Relaxed crystal structures

Bi4MgTe7 (P-3m1), relaxed in HSE06:
{"group": "P-3m1", "cell": {"a": 4.367, "c": 25.153}, "sites": [["Bi", "2d", "1/3", "2/3", 0.1472], ["Bi", "2d", "1/3", "2/3", 0.4186], ["Mg", "1a", 0, 0, 0], ["Te", "1b", 0, 0, 0.5], ["Te", "2c", 0, 0, 0.2144], ["Te", "2d", "1/3", "2/3", 0.6493], ["Te", "2d", "1/3", "2/3", 0.9364]]}

BiScO4 (I41md), relaxed in HSE06:
{"group": "I4_1md", "cell": {"a": 6.854, "c": 6.543}, "sites": [["Bi", "4a", 0, 0, 0], ["Sc", "4a", 0, 0, 0.4827], ["O", "8b", 0, 0.3102, -0.0036], ["O", "8b", 0, 0.3043, 0.4862]]}

BiScO4 (Cmmm), relaxed in HSE06:
{"group": "Cmmm", "cell": {"a": 6.71, "b": 6.98, "c": 3.263}, "sites": [["Bi", "2a", 0, 0, 0], ["Sc", "2c", 0.5, 0, 0.5], ["O", "4g", 0.3045, 0, 0], ["O", "4j", 0, 0.1935, 0.5]]}

BiScO4 (P21212), relaxed in HSE06:
{"group": "P2_12_12", "cell": {"a": 5.298, "b": 4.876, "c": 5.806}, "sites": [["Bi", "2a", 0, 0, 0.9093], ["Sc", "2b", 0, 0.5, 0.4376], ["O", "4c", 0.1696, 0.2622, 0.144], ["O", "4c", 0.3253, 0.7189, 0.3527]]}
